Relaxed structures from a DFT study of these cases:
- atomic B on the stepped Mo(321) surface; 1.8 B atoms/nm²
- subsurface interstitial B under the stepped Mo(321) surface; 1.8 B atoms/nm²
- inward diffusion of B at the stepped Mo(321) surface; 1.8 B atoms/nm²
- outward diffusion of B at the stepped Mo(321) surface; 1.8 B atoms/nm²
- the transition state for diffusion of B into the stepped Mo(321) surface; 1.8 B atoms/nm²

They can include metastable forms, forms that only their symmetry keeps from distorting, and reference structures, such as a clean host or a free molecule. Many lattices were held, and may come from another functional. Learned potentials proposed many of the starting structures, and made any amorphous part.

A slab (1 B and 39 Mo atoms), relaxed in rev-vdW-DF2 with the first 12 atoms held:
40
Lattice="8.1806 0 0 -3.6358 6.802 0 0 0 23.6" pbc="T T F"
Mo 0.909 1.943 5.5
Mo 3.636 1.943 5.5
Mo 6.363 1.943 5.5
Mo 0 4.373 6.341
Mo 2.727 4.373 6.341
Mo 5.454 4.373 6.341
Mo 0 0 7.183
Mo 2.727 0 7.183
Mo 5.454 0 7.183
Mo -0.909 2.429 8.025
Mo 1.818 2.429 8.025
Mo 4.545 2.429 8.025
Mo -1.849 4.845 8.807
Mo 0.879 4.846 8.808
Mo 3.605 4.846 8.805
Mo 0.881 0.47 9.687
Mo 3.61 0.472 9.675
Mo 6.339 0.467 9.684
Mo -0.012 2.908 10.52
Mo 2.717 2.912 10.529
Mo 5.435 2.912 10.531
Mo -0.914 5.331 11.346
Mo 1.829 5.336 11.369
Mo 4.547 5.345 11.388
Mo 1.828 0.977 12.226
Mo 4.561 0.963 12.222
Mo 7.284 0.986 12.241
Mo 6.358 3.401 13.045
Mo 0.926 3.388 13.067
Mo 3.652 3.36 13.091
Mo -0.074 5.812 13.817
Mo -2.777 5.819 13.92
Mo 2.746 5.828 13.935
Mo -0.039 1.476 14.648
Mo 2.69 1.383 14.682
Mo 5.396 1.391 14.725
Mo 4.52 3.835 15.405
Mo -0.954 3.902 15.39
Mo 1.759 3.972 15.425
B 1.15 6.182 15.576

A slab (1 B and 39 Mo atoms), relaxed in rev-vdW-DF2 with the first 12 atoms held:
40
Lattice="8.1806 0 0 -3.6358 6.802 0 0 0 23.6" pbc="T T F"
Mo 0.909 1.943 5.5
Mo 3.636 1.943 5.5
Mo 6.363 1.943 5.5
Mo 0 4.373 6.341
Mo 2.727 4.373 6.341
Mo 5.454 4.373 6.341
Mo 0 0 7.183
Mo 2.727 0 7.183
Mo 5.454 0 7.183
Mo -0.909 2.429 8.025
Mo 1.818 2.429 8.025
Mo 4.545 2.429 8.025
Mo -1.857 4.843 8.791
Mo 0.893 4.835 8.779
Mo 3.601 4.852 8.82
Mo 0.879 0.463 9.684
Mo 3.617 0.497 9.67
Mo 6.333 0.466 9.695
Mo -0.017 2.872 10.535
Mo 2.702 2.928 10.536
Mo 5.433 2.919 10.533
Mo -0.783 5.314 11.211
Mo 1.831 5.343 11.389
Mo 4.545 5.354 11.431
Mo 1.792 0.967 12.271
Mo 4.521 0.981 12.254
Mo 7.235 0.972 12.266
B -2.018 5.655 12.866
Mo 0.852 3.425 13.077
Mo 3.58 3.388 13.099
Mo 6.287 3.45 13.104
Mo -0.108 5.821 13.951
Mo 2.639 5.83 13.959
Mo -2.992 5.913 14.63
Mo 2.561 1.441 14.724
Mo 5.294 1.403 14.69
Mo -0.155 1.575 14.707
Mo 1.704 3.867 15.417
Mo 4.394 3.677 15.509
Mo -1.011 3.832 15.48

A slab (1 B and 39 Mo atoms), relaxed in rev-vdW-DF2 with the first 12 atoms held:
40
Lattice="8.1806 0 0 -3.6358 6.802 0 0 0 23.6" pbc="T T F"
Mo 0.909 1.943 5.5
Mo 3.636 1.943 5.5
Mo 6.363 1.943 5.5
Mo 0 4.373 6.341
Mo 2.727 4.373 6.341
Mo 5.454 4.373 6.341
Mo 0 0 7.183
Mo 2.727 0 7.183
Mo 5.454 0 7.183
Mo -0.909 2.429 8.025
Mo 1.818 2.429 8.025
Mo 4.545 2.429 8.025
Mo -1.85 4.848 8.802
Mo 0.884 4.85 8.81
Mo 3.603 4.847 8.81
Mo 0.884 0.467 9.688
Mo 3.612 0.471 9.687
Mo 6.34 0.47 9.683
Mo -0.012 2.904 10.526
Mo 2.704 2.904 10.53
Mo 5.438 2.908 10.497
Mo 4.533 5.346 11.347
Mo 1.837 5.341 11.391
Mo -0.881 5.36 11.357
Mo 1.836 0.955 12.241
Mo 4.578 0.957 12.233
Mo 7.3 0.972 12.281
Mo 6.285 3.495 12.93
Mo 3.638 3.383 13.044
Mo 0.91 3.368 13.099
Mo -2.716 5.817 13.925
Mo 0.011 5.815 13.948
Mo 2.703 5.78 13.966
B -0.724 2.185 14.121
Mo 5.459 1.404 14.649
Mo 2.71 1.444 14.677
Mo 0.293 0.914 15.311
Mo 1.82 3.804 15.443
Mo 4.49 3.847 15.365
Mo -0.922 3.89 15.393

A slab (1 B and 39 Mo atoms), relaxed in rev-vdW-DF2 with the first 12 atoms held:
40
Lattice="8.1806 0 0 -3.6358 6.802 0 0 0 23.6" pbc="T T F"
Mo 0.909 1.943 5.5
Mo 3.636 1.943 5.5
Mo 6.363 1.943 5.5
Mo 0 4.373 6.341
Mo 2.727 4.373 6.341
Mo 5.454 4.373 6.341
Mo 0 0 7.183
Mo 2.727 0 7.183
Mo 5.454 0 7.183
Mo -0.909 2.429 8.025
Mo 1.818 2.429 8.025
Mo 4.545 2.429 8.025
Mo -1.848 4.849 8.811
Mo 0.875 4.849 8.813
Mo 3.607 4.841 8.814
Mo 0.902 0.459 9.656
Mo 3.612 0.473 9.696
Mo 6.329 0.466 9.663
Mo -0.009 2.943 10.513
Mo 2.713 2.908 10.536
Mo 5.437 2.907 10.539
Mo 1.823 5.349 11.397
Mo 4.553 5.309 11.379
Mo -0.902 5.35 11.394
Mo 7.378 0.952 12.064
Mo 1.827 0.97 12.229
Mo 4.54 0.972 12.281
Mo 0.883 3.409 13.064
Mo 3.623 3.387 13.107
Mo 6.338 3.39 13.129
B 6.145 1.227 13.75
Mo 2.648 5.836 13.905
Mo -2.782 5.881 13.909
Mo -0.08 5.836 14.009
Mo 2.578 1.449 14.699
Mo -0.111 1.47 14.678
Mo 4.973 1.575 15.349
Mo -0.964 3.885 15.449
Mo 1.694 3.857 15.407
Mo 4.444 4.005 15.456

A slab (1 B and 39 Mo atoms), relaxed in rev-vdW-DF2 with the first 12 atoms held:
40
Lattice="8.1806 0 0 -3.6358 6.802 0 0 0 23.6" pbc="T T F"
Mo 0.909 1.943 5.5
Mo 3.636 1.943 5.5
Mo 6.363 1.943 5.5
Mo 0 4.373 6.341
Mo 2.727 4.373 6.341
Mo 5.454 4.373 6.341
Mo 0 0 7.183
Mo 2.727 0 7.183
Mo 5.454 0 7.183
Mo -0.909 2.429 8.025
Mo 1.818 2.429 8.025
Mo 4.545 2.429 8.025
Mo -1.85 4.847 8.822
Mo 3.606 4.843 8.805
Mo 0.877 4.85 8.812
Mo 6.329 0.46 9.649
Mo 0.88 0.463 9.682
Mo 3.599 0.461 9.693
Mo 0.016 2.936 10.514
Mo 2.727 2.911 10.525
Mo 5.427 2.919 10.513
Mo -0.873 5.31 11.414
Mo 1.851 5.327 11.377
Mo 4.577 5.333 11.414
Mo 7.151 1.115 12.081
Mo 4.538 0.934 12.226
Mo 1.834 0.916 12.272
Mo 3.667 3.338 13.095
Mo -1.798 3.39 13.113
Mo 0.953 3.35 13.083
B -3.503 6.601 13.187
Mo 2.781 5.753 13.927
Mo 0.128 5.777 13.964
Mo -2.403 5.541 14.497
Mo -0.018 1.416 14.643
Mo 5.437 1.366 14.635
Mo 2.709 1.338 14.715
Mo 1.809 3.722 15.44
Mo 4.438 3.587 15.519
Mo -0.848 3.674 15.509

A slab (1 B and 39 Mo atoms), relaxed in rev-vdW-DF2 with the first 12 atoms held:
40
Lattice="8.1806 0 0 -3.6358 6.802 0 0 0 23.6" pbc="T T F"
Mo 0.909 1.943 5.5
Mo 3.636 1.943 5.5
Mo 6.363 1.943 5.5
Mo 0 4.373 6.341
Mo 2.727 4.373 6.341
Mo 5.454 4.373 6.341
Mo 0 0 7.183
Mo 2.727 0 7.183
Mo 5.454 0 7.183
Mo -0.909 2.429 8.025
Mo 1.818 2.429 8.025
Mo 4.545 2.429 8.025
Mo -1.836 4.845 8.825
Mo 0.85 4.863 8.78
Mo 3.633 4.883 8.79
Mo 3.643 0.447 9.728
Mo 6.369 0.435 9.715
Mo 0.913 0.461 9.707
Mo 2.557 3.118 10.379
Mo -0.027 2.877 10.559
Mo 5.459 2.868 10.574
B 3.718 1.855 11.414
Mo -0.841 5.275 11.444
Mo 1.89 5.298 11.444
Mo 4.628 5.306 11.425
Mo 1.949 0.905 12.29
Mo 7.413 0.901 12.302
Mo 4.843 0.671 12.575
Mo 1.004 3.337 13.125
Mo 3.733 3.28 13.129
Mo -1.728 3.291 13.154
Mo -2.649 5.727 14.002
Mo 0.042 5.654 14.081
Mo 2.87 5.703 14.081
Mo 0.08 1.345 14.701
Mo 2.766 1.322 14.752
Mo 5.51 1.35 14.894
Mo -0.867 3.724 15.485
Mo 1.923 3.737 15.469
Mo 4.601 3.742 15.493

A slab (1 B and 39 Mo atoms), relaxed in rev-vdW-DF2 with the first 12 atoms held:
40
Lattice="8.1806 0 0 -3.6358 6.802 0 0 0 23.6" pbc="T T F"
Mo 0.909 1.943 5.5
Mo 3.636 1.943 5.5
Mo 6.363 1.943 5.5
Mo 0 4.373 6.341
Mo 2.727 4.373 6.341
Mo 5.454 4.373 6.341
Mo 0 0 7.183
Mo 2.727 0 7.183
Mo 5.454 0 7.183
Mo -0.909 2.429 8.025
Mo 1.818 2.429 8.025
Mo 4.545 2.429 8.025
Mo -1.699 4.8 8.592
Mo 0.895 4.863 8.85
Mo 3.577 4.861 8.862
Mo 0.813 0.478 9.732
Mo 3.553 0.498 9.716
Mo 6.262 0.492 9.745
B 5.325 5.123 10.198
Mo -0.092 2.936 10.571
Mo 2.618 2.923 10.598
Mo 5.342 2.951 10.584
Mo -1.041 5.376 11.436
Mo 1.654 5.376 11.466
Mo 4.213 5.455 11.819
Mo 1.679 0.987 12.334
Mo 4.408 0.988 12.32
Mo 7.113 1.073 12.339
Mo 0.75 3.453 13.138
Mo 3.462 3.382 13.206
Mo 6.199 3.461 13.17
Mo -0.167 5.849 14.038
Mo 2.517 5.868 14.133
Mo -2.909 5.857 14.155
Mo 2.493 1.462 14.731
Mo -0.242 1.516 14.75
Mo 5.232 1.47 14.761
Mo 4.351 3.832 15.538
Mo -1.087 3.878 15.508
Mo 1.616 3.877 15.507

A slab (1 B and 39 Mo atoms), relaxed in rev-vdW-DF2 with the first 12 atoms held:
40
Lattice="8.1806 0 0 -3.6358 6.802 0 0 0 23.6" pbc="T T F"
Mo 0.909 1.943 5.5
Mo 3.636 1.943 5.5
Mo 6.363 1.943 5.5
Mo 0 4.373 6.341
Mo 2.727 4.373 6.341
Mo 5.454 4.373 6.341
Mo 0 0 7.183
Mo 2.727 0 7.183
Mo 5.454 0 7.183
Mo -0.909 2.429 8.025
Mo 1.818 2.429 8.025
Mo 4.545 2.429 8.025
Mo -1.86 4.838 8.822
Mo 0.866 4.837 8.761
Mo 3.605 4.843 8.809
Mo 0.903 0.462 9.698
Mo 3.584 0.485 9.659
Mo 6.37 0.505 9.657
Mo 0.007 2.892 10.537
Mo 2.74 2.892 10.567
Mo 5.471 2.866 10.571
Mo 1.66 5.513 11.175
Mo -0.919 5.295 11.406
Mo 4.574 5.291 11.424
Mo 1.881 0.891 12.29
Mo 4.615 0.897 12.282
Mo 7.344 0.914 12.273
B 2.819 4.293 12.26
Mo -1.684 3.324 13.127
Mo 1.027 3.327 13.109
Mo 3.897 3.056 13.424
Mo 2.777 5.7 13.942
Mo -2.671 5.693 14.013
Mo 0.047 5.748 13.969
Mo -0.026 1.311 14.718
Mo 2.682 1.226 14.786
Mo 5.543 1.27 14.834
Mo 1.865 3.766 15.446
Mo -0.804 3.745 15.463
Mo 4.75 3.779 15.602

A slab (1 B and 39 Mo atoms), relaxed in rev-vdW-DF2 with the first 12 atoms held:
40
Lattice="8.1806 0 0 -3.6358 6.802 0 0 0 23.6" pbc="T T F"
Mo 0.909 1.943 5.5
Mo 3.636 1.943 5.5
Mo 6.363 1.943 5.5
Mo 0 4.373 6.341
Mo 2.727 4.373 6.341
Mo 5.454 4.373 6.341
Mo 0 0 7.183
Mo 2.727 0 7.183
Mo 5.454 0 7.183
Mo -0.909 2.429 8.025
Mo 1.818 2.429 8.025
Mo 4.545 2.429 8.025
Mo -1.845 4.844 8.807
Mo 0.876 4.848 8.808
Mo 3.606 4.842 8.81
Mo 0.878 0.468 9.677
Mo 3.612 0.474 9.679
Mo 6.333 0.477 9.685
Mo -0.018 2.916 10.53
Mo 2.713 2.908 10.516
Mo 5.449 2.914 10.539
Mo 4.54 5.327 11.343
Mo -0.912 5.331 11.379
Mo 1.822 5.349 11.367
Mo 1.832 0.944 12.215
Mo 4.558 0.979 12.221
Mo 7.272 0.99 12.227
Mo 0.945 3.36 13.028
Mo 3.638 3.391 13.041
Mo -1.807 3.405 13.15
Mo -2.853 5.843 13.835
Mo 0.024 5.778 13.942
Mo 2.681 5.786 13.919
Mo 5.343 1.385 14.633
Mo -0.072 1.416 14.678
Mo 2.62 1.376 14.694
B -0.375 3.609 14.95
Mo 1.81 3.767 15.404
Mo 4.434 3.759 15.387
Mo -1.493 5.242 15.79

A slab (1 B and 39 Mo atoms), relaxed in rev-vdW-DF2 with the first 12 atoms held:
40
Lattice="8.1806 0 0 -3.6358 6.802 0 0 0 23.6" pbc="T T F"
Mo 0.909 1.943 5.5
Mo 3.636 1.943 5.5
Mo 6.363 1.943 5.5
Mo 0 4.373 6.341
Mo 2.727 4.373 6.341
Mo 5.454 4.373 6.341
Mo 0 0 7.183
Mo 2.727 0 7.183
Mo 5.454 0 7.183
Mo -0.909 2.429 8.025
Mo 1.818 2.429 8.025
Mo 4.545 2.429 8.025
Mo -1.852 4.847 8.819
Mo 0.874 4.845 8.806
Mo 3.608 4.85 8.806
Mo 0.883 0.475 9.68
Mo 3.615 0.461 9.678
Mo 6.351 0.461 9.687
Mo -0.027 2.914 10.532
Mo 2.705 2.909 10.485
Mo 5.438 2.906 10.526
Mo 1.848 5.338 11.364
Mo 4.574 5.345 11.426
Mo -0.881 5.361 11.373
Mo 1.81 0.947 12.215
Mo 4.601 0.943 12.217
Mo 7.305 0.99 12.259
Mo 3.475 3.172 12.968
Mo 0.881 3.425 13.057
Mo -1.838 3.472 13.089
B 4.629 4.796 13.539
Mo 2.756 5.85 13.924
Mo 0.111 5.859 13.914
Mo -2.4 6.254 14.299
Mo 5.425 1.47 14.722
Mo -0.139 1.636 14.719
Mo 2.744 1.513 14.783
Mo 4.55 3.779 15.421
Mo 1.77 3.903 15.387
Mo -0.936 3.948 15.462

A slab (1 B and 39 Mo atoms), relaxed in rev-vdW-DF2 with the first 12 atoms held:
40
Lattice="8.1806 0 0 -3.6358 6.802 0 0 0 23.6" pbc="T T F"
Mo 0.909 1.943 5.5
Mo 3.636 1.943 5.5
Mo 6.363 1.943 5.5
Mo 0 4.373 6.341
Mo 2.727 4.373 6.341
Mo 5.454 4.373 6.341
Mo 0 0 7.183
Mo 2.727 0 7.183
Mo 5.454 0 7.183
Mo -0.909 2.429 8.025
Mo 1.818 2.429 8.025
Mo 4.545 2.429 8.025
Mo -1.851 4.848 8.809
Mo 0.881 4.844 8.812
Mo 3.603 4.846 8.815
Mo 0.885 0.473 9.68
Mo 3.616 0.468 9.685
Mo 6.337 0.468 9.684
Mo -0.01 2.914 10.514
Mo 2.724 2.921 10.539
Mo 5.429 2.914 10.524
Mo -0.9 5.346 11.359
Mo 1.833 5.336 11.389
Mo 4.549 5.337 11.389
Mo 1.81 0.977 12.185
Mo 4.542 0.965 12.236
Mo 7.27 0.957 12.221
Mo -1.788 3.399 12.995
Mo 0.921 3.375 13.054
Mo 3.632 3.404 13.147
Mo -2.739 5.841 13.887
Mo -0.009 5.796 13.883
Mo 2.703 5.832 13.929
Mo 2.573 1.351 14.644
Mo -0.094 1.457 14.645
Mo 5.4 1.486 14.672
B 5.05 3.89 14.851
Mo -0.967 3.846 15.362
Mo 1.687 3.968 15.433
Mo 3.825 2.806 16.16

A slab (1 B and 39 Mo atoms), relaxed in rev-vdW-DF2 with the first 12 atoms held:
40
Lattice="8.1806 0 0 -3.6358 6.802 0 0 0 23.6" pbc="T T F"
Mo 0.909 1.943 5.5
Mo 3.636 1.943 5.5
Mo 6.363 1.943 5.5
Mo 0 4.373 6.341
Mo 2.727 4.373 6.341
Mo 5.454 4.373 6.341
Mo 0 0 7.183
Mo 2.727 0 7.183
Mo 5.454 0 7.183
Mo -0.909 2.429 8.025
Mo 1.818 2.429 8.025
Mo 4.545 2.429 8.025
Mo -1.833 4.842 8.82
Mo 0.886 4.841 8.84
Mo 3.626 4.869 8.827
Mo 0.947 0.437 9.696
Mo 3.645 0.507 9.719
Mo 6.337 0.479 9.652
Mo -0.176 2.65 10.479
Mo 2.722 2.973 10.56
Mo 5.432 2.957 10.564
B 0.966 4.208 10.969
Mo -0.805 5.398 11.431
Mo 4.67 5.4 11.431
Mo 2.106 5.707 11.598
Mo 1.878 1.037 12.294
Mo 4.58 1.113 12.314
Mo 7.373 1.044 12.385
Mo -1.747 3.478 13.123
Mo 0.99 3.512 13.117
Mo 3.702 3.52 13.139
Mo -2.643 5.904 14.006
Mo 0.058 5.941 14.017
Mo 2.776 5.934 14.135
Mo 2.709 1.535 14.714
Mo 5.44 1.566 14.745
Mo 0.002 1.522 14.764
Mo -0.849 3.948 15.451
Mo 1.835 3.921 15.481
Mo 4.6 3.931 15.458

A slab (1 B and 39 Mo atoms), relaxed in rev-vdW-DF2 with the first 12 atoms held:
40
Lattice="8.1806 0 0 -3.6358 6.802 0 0 0 23.6" pbc="T T F"
Mo 0.909 1.943 5.5
Mo 3.636 1.943 5.5
Mo 6.363 1.943 5.5
Mo 0 4.373 6.341
Mo 2.727 4.373 6.341
Mo 5.454 4.373 6.341
Mo 0 0 7.183
Mo 2.727 0 7.183
Mo 5.454 0 7.183
Mo -0.909 2.429 8.025
Mo 1.818 2.429 8.025
Mo 4.545 2.429 8.025
Mo -1.854 4.842 8.835
Mo 0.873 4.843 8.824
Mo 3.611 4.888 8.803
Mo 3.608 0.415 9.708
Mo 0.87 0.478 9.711
Mo 6.321 0.49 9.704
Mo 2.874 2.874 10.32
Mo -0.037 2.927 10.596
Mo 5.46 2.917 10.567
Mo 4.506 5.378 11.41
Mo 1.778 5.341 11.458
Mo -0.959 5.357 11.465
B 1.676 3.2 11.916
Mo 1.747 1.028 12.306
Mo 4.488 0.98 12.281
Mo 7.201 0.975 12.327
Mo 3.522 3.416 13.12
Mo 6.216 3.42 13.129
Mo 0.615 3.483 13.598
Mo -2.862 5.835 14.002
Mo 2.592 5.827 14.042
Mo -0.182 5.944 14.048
Mo 5.259 1.462 14.724
Mo -0.249 1.339 14.8
Mo 2.552 1.478 14.756
Mo -1.232 3.89 15.525
Mo 4.39 3.875 15.515
Mo 1.816 3.953 15.655
